Relaxed structures: I23 Bi12SiO20(110) on F-43m ZnSe(110)

2 cells of Bi12SiO20(110) on 6 of ZnSe(110), with [001] along [1-1-1]; the film is strained by −2.9% and −2.9% in the plane and +2.7% along its normal. The learned potential PET-MAD placed the film on the substrate, for up to three pairs of terminations. DFT then relaxed up to 6 Å on each side of the interface, with the rest of the substrate held and the rest of the film rigid, and the same atoms of each slab alone.

The interface (72 Bi, 120 O, 60 Se, 6 Si and 60 Zn atoms), relaxed in r2SCAN+rVV10:
318
Lattice="7.9828 5.6447 0 -7.9828 11.2894 0 0 0 56" pbc="T T F"
Se -0.003 4.356 7.229
Se 3.988 4.356 7.229
Se -3.995 10.001 7.229
Se -0.003 10.001 7.229
Se 3.988 10.001 7.229
Se -0.003 15.646 7.229
Zn -2 3.236 7.862
Zn 1.991 3.236 7.862
Zn -5.992 8.88 7.862
Zn -2 8.88 7.862
Zn 1.991 8.88 7.862
Zn -2 14.525 7.862
Zn 0.001 5.633 9.298
Zn 3.992 5.633 9.298
Zn -3.991 11.277 9.298
Zn 0.001 11.277 9.298
Zn 3.992 11.277 9.298
Zn 0.001 16.922 9.298
Se -1.996 7.052 9.399
Se 1.995 7.052 9.399
Se 5.987 7.052 9.399
Se -5.988 12.697 9.399
Se -1.996 12.697 9.399
Se 1.995 12.697 9.399
Zn -1.994 2.833 11.398
Zn 1.997 2.833 11.398
Se 0.001 4.252 11.354
Se 3.992 4.252 11.354
Zn -5.986 8.478 11.398
Zn -1.994 8.478 11.398
Zn 1.997 8.478 11.398
Se -3.991 9.897 11.354
Se 0 9.897 11.354
Se 3.992 9.897 11.354
Zn -1.994 14.122 11.398
Se 0.001 15.541 11.354
Zn 0 0 13.368
Se 1.996 1.411 13.368
Zn -3.991 5.645 13.368
Zn 0 5.645 13.368
Zn 3.991 5.645 13.368
Se -1.996 7.056 13.368
Se 1.996 7.056 13.368
Se 5.987 7.056 13.368
Zn -3.991 11.289 13.368
Zn 0 11.289 13.368
Se -1.996 12.701 13.368
Se 1.996 12.701 13.368
Zn -1.996 2.822 15.363
Zn 1.996 2.822 15.363
Se 0 4.234 15.363
Se 3.991 4.234 15.363
Zn -5.987 8.467 15.363
Zn -1.996 8.467 15.363
Zn 1.996 8.467 15.363
Se -3.991 9.878 15.363
Se 0 9.878 15.363
Se 3.991 9.878 15.363
Zn -1.996 14.112 15.363
Se 0 15.523 15.363
Zn 0 0 17.359
Se 1.996 1.411 17.359
Zn -3.991 5.645 17.359
Zn 0 5.645 17.359
Zn 3.991 5.645 17.359
Se -1.996 7.056 17.359
Se 1.996 7.056 17.359
Se 5.987 7.056 17.359
Zn -3.991 11.289 17.359
Zn 0 11.289 17.359
Se -1.996 12.701 17.359
Se 1.996 12.701 17.359
Zn -1.996 2.822 19.355
Zn 1.996 2.822 19.355
Se 0 4.234 19.355
Se 3.991 4.234 19.355
Zn -5.987 8.467 19.355
Zn -1.996 8.467 19.355
Zn 1.996 8.467 19.355
Se -3.991 9.878 19.355
Se 0 9.878 19.355
Se 3.991 9.878 19.355
Zn -1.996 14.112 19.355
Se 0 15.523 19.355
Zn 0.014 5.629 21.321
Se -2.011 6.997 21.307
Se 2.035 7.021 21.324
Zn -3.989 11.347 21.286
Zn -0.053 11.366 21.25
Se 1.98 12.692 21.293
Se 1.987 1.439 21.373
Zn 4.039 5.604 21.414
Se 6.008 7.052 21.393
Zn 3.98 11.248 21.385
Se -2.014 12.797 21.414
Zn 0.004 16.896 21.446
Se -0.08 9.686 23.028
Zn 2.094 8.6 23.193
Se -4.044 9.783 23.184
Se -0.003 4.182 23.313
Zn -2.105 8.327 23.345
Zn 1.849 14.154 23.263
Zn 2.082 2.832 23.406
Se 4.097 9.901 23.429
Se 4.017 4.331 23.534
Zn 5.974 8.329 23.496
Zn -1.963 14.226 23.474
Se -0.008 15.671 23.618
Zn -0.149 6.202 24.589
Zn -0.072 11.392 24.585
Zn -4.034 11.562 24.699
Se 1.971 12.474 24.96
Se 1.926 7.253 25.188
Se -1.974 12.578 25.35
Se 2.163 1.558 25.457
Zn -3.882 5.721 25.466
Se -2.02 7.279 25.5
Zn 3.917 5.751 25.613
Se 5.964 7.185 25.664
Zn 0.106 0.309 25.811
Bi 0.434 4.62 27.102
O 3.014 5.447 27.3
O 4.118 10.797 27.327
Bi 0.506 13.403 27.325
O -5.118 8.117 27.615
O -7.549 11.144 27.715
O 1.238 11.543 27.939
O 1.517 3.151 28.006
O 0.076 8.672 27.971
Bi 1.959 7.698 28.067
O -3.279 14.457 28.141
Bi 5.015 8.906 28.408
O -1.091 4.102 28.472
Bi -5.45 10.031 28.516
Bi -3.079 12.403 28.517
O 0.775 6.029 28.686
Bi 3.15 11.916 28.808
O -1.049 12.743 28.82
Bi 3.148 4.189 29.005
Bi 0.29 1.465 29.141
O -2.384 9.888 29.338
O 0.979 14.465 29.266
O 5.756 7.002 29.428
Bi -0.016 10.18 29.401
Bi -1.243 6.78 29.628
O 2.249 9.787 29.655
O -5.595 12.555 29.691
Bi -1.124 15.226 29.69
O 4.896 9.782 30.443
O 3.306 7.03 30.461
O -4.676 9.822 30.602
Si 4.85 6.548 30.712
O -0.049 8.226 30.658
Si -3.09 9.358 30.698
O -3.112 12.746 30.659
O 0.066 16.776 30.69
O 4.939 4.92 30.844
O -3.033 7.73 30.818
O -0.803 5.789 31.439
Bi 2.981 9.353 31.57
O -0.818 14.363 31.604
Bi -5.032 12.245 31.677
Bi -1.33 3.668 31.828
Bi -1.313 12.208 31.85
Bi 1.658 5.562 32.035
Bi 1.653 14.02 32.022
O 5.462 7.185 32.089
O -2.433 9.983 32.055
O 2.917 3.041 32.299
O 2.968 11.451 32.264
O 0.721 10.1 32.532
O 0.699 1.668 32.555
Bi 7.55 5.574 32.81
Bi -0.433 8.396 32.81
Bi 4.691 3.805 33.098
Bi -3.292 6.628 33.098
O 1.398 7.285 33.2
O -6.585 10.107 33.2
O -2.608 4.209 33.412
O -2.608 12.676 33.412
O 0.464 4.456 33.494
O 3.257 5.4 33.535
O -4.725 8.222 33.535
O 0.464 12.923 33.494
Bi 1.345 2.753 34.32
Bi 4.138 7.291 34.258
Bi -3.845 10.113 34.258
Bi 1.345 11.22 34.32
O -0.728 2.564 35.045
O -0.727 11.031 35.045
O 5.437 5.88 35.086
O -2.546 8.702 35.086
O 4.183 3.067 35.167
O -3.8 5.89 35.167
O 0.44 8.645 35.376
O -7.543 11.468 35.376
Bi -1.745 4.449 35.486
Bi -1.745 12.916 35.486
Bi 0.878 6.545 35.757
Bi 0.878 15.012 35.757
O 2.877 7.042 36.041
O -5.106 9.864 36.041
O 4.876 8.717 36.241
O -3.107 11.539 36.241
O 1.628 4.18 36.589
Bi 6.896 6.643 36.555
Bi -1.086 9.465 36.555
O 1.628 12.647 36.589
Bi 4.115 4.45 36.735
Bi -3.868 7.273 36.735
Bi 2.898 9.44 36.93
Bi -5.084 12.262 36.93
O -1.672 7.073 37.049
O -1.672 15.54 37.049
Si 0.84 3.679 37.944
O -0.705 4.213 37.875
O 0.878 7.021 37.927
Si 0.84 12.146 37.944
O -0.705 12.68 37.875
O 0.878 15.489 37.927
O 0.827 2.043 38.008
O 0.827 10.511 38.008
O 4.003 11.068 37.96
O -3.98 13.89 37.96
O 3.204 8.643 38.843
O -4.779 11.466 38.843
Bi -1.019 6.514 38.96
Bi -1.019 14.981 38.96
Bi 2.652 6.506 39.153
Bi -5.33 9.328 39.153
O 1.565 4.256 39.303
Bi 5.657 8.392 39.339
Bi -2.326 11.214 39.339
O 1.565 12.723 39.303
O 6.938 5.8 39.648
O -1.045 8.623 39.648
O 4.688 4.476 39.849
O -3.295 7.298 39.849
Bi 3.559 2.752 40.125
Bi 3.559 11.219 40.125
Bi 0.7 0.983 40.413
Bi 0.7 9.45 40.413
O -2.594 4.462 40.515
O -2.594 12.929 40.515
O 1.384 7.031 40.727
O -6.599 9.853 40.727
O -0.734 2.577 40.85
O 4.455 7.279 40.809
O -3.528 10.101 40.809
O -0.734 11.044 40.85
Bi 0.147 4.469 41.573
Bi 5.336 5.576 41.635
Bi -2.647 8.398 41.635
Bi 0.147 12.936 41.573
O 1.446 3.057 42.4
O 3.264 5.386 42.359
O -4.719 8.208 42.359
O 1.446 11.524 42.4
O 0.191 0.245 42.481
O 0.191 8.712 42.481
O -3.552 5.823 42.691
O -3.552 14.29 42.691
Bi 2.246 7.271 42.801
Bi -5.737 10.094 42.801
Bi 4.869 9.368 43.072
Bi -3.114 12.19 43.072
O -1.112 4.24 43.339
O -1.112 12.707 43.339
O 0.894 5.893 43.581
O 0.894 14.36 43.581
Bi 2.871 3.797 43.863
O 5.646 6.835 43.869
O -2.337 9.657 43.869
Bi 2.871 12.264 43.863
Bi 0.117 1.637 44.06
Bi 0.117 10.104 44.06
Bi -1.053 6.579 44.257
Bi -1.053 15.047 44.257
O 2.305 9.878 44.381
O -5.678 12.7 44.381
O 3.33 7.073 45.121
O -4.652 9.896 45.121
O 4.889 9.837 45.187
O -3.094 12.659 45.187
Si 4.852 6.492 45.26
O 0.009 8.284 45.321
Si -3.131 9.315 45.26
O 0.009 16.751 45.321
O 4.773 4.836 45.46
O -3.21 7.659 45.46
O -0.767 5.853 46.192
O -0.767 14.32 46.192
Bi 3.107 9.236 46.283
Bi -4.875 12.058 46.283
O 5.601 7.101 46.56
O -2.382 9.923 46.56
Bi -1.389 3.725 46.693
Bi -1.389 12.192 46.693
O 2.882 2.947 46.889
Bi 1.652 5.726 46.895
O 2.882 11.414 46.889
Bi 1.652 14.193 46.895
O 0.564 1.809 47.396
Bi 7.538 5.663 47.41
Bi -0.445 8.485 47.41
O 0.564 10.276 47.396
Bi 4.726 3.835 47.532
Bi -3.257 6.657 47.532
O -2.922 4.468 47.895
O 1.397 7.511 47.86
O -6.586 10.334 47.86
O -2.922 12.935 47.895
O 0.358 4.493 48.187
O 0.358 12.96 48.187
O 3.044 4.886 48.505
O -4.939 7.708 48.505
Bi 1.716 3.051 48.766
Bi 1.716 11.518 48.766

The strained slab of I23 Bi12SiO20(110) alone (72 Bi, 120 O and 6 Si atoms), relaxed in r2SCAN+rVV10:
198
Lattice="7.9828 5.6447 0 -7.9828 11.2894 0 0 0 35.84" pbc="T T F"
Bi 0.534 4.714 7.103
Bi 0.534 13.182 7.103
O 2.704 5.35 7.35
O -5.28 8.172 7.35
O 1.438 2.949 7.669
O 1.438 11.416 7.668
O -3.338 5.755 8.013
O 0.316 8.331 7.98
O -7.667 11.152 7.98
O -3.338 14.222 8.013
Bi 2.273 7.282 8.344
Bi -5.71 10.104 8.344
O -1.02 4.023 8.464
Bi 4.939 9.336 8.472
Bi -3.044 12.159 8.472
O -1.021 12.491 8.463
Bi 3.039 3.762 8.964
O 0.829 5.841 8.985
Bi 3.039 12.229 8.964
O 0.829 14.308 8.984
Bi 0.144 1.558 9.175
Bi 0.145 10.025 9.175
O 5.658 7.039 9.312
O -2.324 9.862 9.312
Bi -1.155 6.782 9.593
Bi -1.156 15.249 9.593
O 2.36 9.915 9.673
O -5.623 12.738 9.672
O 3.242 7.012 10.403
O -4.741 9.834 10.403
Si 4.828 6.529 10.608
Si -3.155 9.351 10.608
O 4.91 9.839 10.552
O -3.073 12.661 10.552
O 4.868 4.9 10.743
O -3.115 7.722 10.743
O 0.021 8.262 10.678
O 0.02 16.728 10.678
O -0.804 5.817 11.491
O -0.803 14.285 11.491
Bi 2.944 9.406 11.61
Bi -5.039 12.229 11.61
Bi -1.323 3.683 11.822
Bi -1.323 12.15 11.822
Bi 1.63 5.556 12.008
O 5.412 7.162 12.001
O -2.571 9.984 12.001
Bi 1.63 14.023 12.008
O 2.94 3.001 12.283
O 2.94 11.468 12.284
O 0.72 1.644 12.526
O 0.72 10.111 12.526
Bi 7.547 5.575 12.787
Bi -0.435 8.398 12.787
Bi 4.688 3.807 13.075
Bi -3.295 6.629 13.075
O 1.395 7.286 13.177
O -6.588 10.108 13.177
O -2.611 4.21 13.389
O -2.611 12.677 13.389
O 0.461 4.458 13.471
O 3.255 5.401 13.512
O -4.728 8.223 13.512
O 0.461 12.925 13.471
Bi 4.135 7.292 14.235
Bi -3.848 10.115 14.235
Bi 1.342 2.755 14.297
Bi 1.342 11.222 14.297
O -0.731 2.565 15.022
O -0.73 11.032 15.022
O 4.179 3.069 15.144
O -3.803 5.891 15.144
O 5.434 5.881 15.063
O -2.549 8.703 15.063
O 0.437 8.647 15.353
O -7.546 11.469 15.353
Bi -1.748 4.45 15.463
Bi -1.748 12.917 15.463
Bi 0.875 6.547 15.734
Bi 0.875 15.014 15.734
O 2.874 7.043 16.018
O -5.109 9.865 16.018
O 4.873 8.718 16.218
O -3.11 11.54 16.218
Bi 6.894 6.644 16.532
Bi -1.089 9.466 16.532
O 1.625 4.181 16.566
O 1.625 12.648 16.566
Bi 4.112 4.452 16.712
Bi -3.871 7.274 16.712
Bi 2.895 9.441 16.907
Bi -5.087 12.263 16.907
O -1.675 7.075 17.026
O -1.675 15.542 17.026
Si 0.837 3.68 17.921
O -0.708 4.214 17.852
O 0.875 7.023 17.904
O 4 11.069 17.937
Si 0.837 12.147 17.921
O -0.708 12.681 17.852
O -3.983 13.891 17.937
O 0.875 15.49 17.904
O 0.824 2.045 17.985
O 0.824 10.512 17.985
O 3.201 8.645 18.82
O -4.782 11.467 18.82
Bi -1.022 6.515 18.937
Bi -1.022 14.982 18.937
Bi 2.649 6.507 19.13
Bi -5.334 9.329 19.13
O 1.562 4.258 19.279
Bi 5.654 8.393 19.316
Bi -2.329 11.216 19.316
O 1.562 12.725 19.279
O 6.935 5.802 19.625
O -1.048 8.624 19.625
O 4.685 4.477 19.826
O -3.298 7.3 19.826
Bi 3.556 2.753 20.102
Bi 3.556 11.22 20.102
Bi 0.697 0.984 20.39
Bi 0.696 9.451 20.39
O -2.597 4.463 20.492
O -2.597 12.931 20.492
O 1.381 7.032 20.704
O -6.602 9.855 20.704
O -0.737 2.579 20.827
O 4.452 7.28 20.786
O -3.531 10.102 20.786
O -0.737 11.046 20.827
Bi 0.144 4.47 21.55
Bi 5.333 5.577 21.612
Bi -2.65 8.399 21.612
Bi 0.144 12.937 21.55
O 3.261 5.387 22.336
O -4.722 8.21 22.336
O 1.443 3.059 22.377
O 1.443 11.526 22.377
O 0.188 0.246 22.459
O 0.188 8.713 22.459
O -3.555 5.824 22.668
O -3.555 14.291 22.668
Bi 2.243 7.272 22.778
Bi -5.74 10.095 22.778
Bi 4.866 9.369 23.049
Bi -3.117 12.191 23.049
O -1.115 4.241 23.316
O -1.115 12.708 23.316
O 0.891 5.894 23.558
O 0.891 14.361 23.558
Bi 2.868 3.798 23.84
O 5.643 6.836 23.846
O -2.34 9.659 23.846
Bi 2.868 12.265 23.84
Bi 0.114 1.638 24.037
Bi 0.114 10.105 24.037
Bi -1.056 6.581 24.234
Bi -1.056 15.048 24.234
O 2.302 9.879 24.358
O -5.681 12.701 24.358
O 3.327 7.075 25.098
O -4.656 9.897 25.098
Si 4.849 6.493 25.237
Si -3.134 9.316 25.237
O 4.886 9.838 25.164
O -3.097 12.661 25.164
O 0.006 8.285 25.298
O 0.006 16.752 25.298
O 4.77 4.838 25.437
O -3.213 7.66 25.437
O -0.771 5.854 26.169
O -0.771 14.322 26.169
Bi 3.105 9.238 26.26
Bi -4.878 12.06 26.26
O 5.598 7.102 26.537
O -2.385 9.924 26.537
Bi -1.392 3.726 26.67
Bi -1.392 12.193 26.67
O 2.879 2.949 26.866
Bi 1.649 5.728 26.872
O 2.879 11.416 26.866
Bi 1.649 14.195 26.872
O 0.561 1.81 27.373
Bi 7.535 5.664 27.387
Bi -0.448 8.487 27.387
O 0.561 10.277 27.373
Bi 4.723 3.836 27.509
Bi -3.26 6.658 27.509
O 1.394 7.513 27.837
O -6.589 10.335 27.837
O -2.925 4.469 27.872
O -2.925 12.936 27.872
O 0.355 4.494 28.164
O 0.355 12.961 28.164
O 3.041 4.888 28.482
O -4.942 7.71 28.482
Bi 1.713 3.053 28.743
Bi 1.713 11.519 28.743
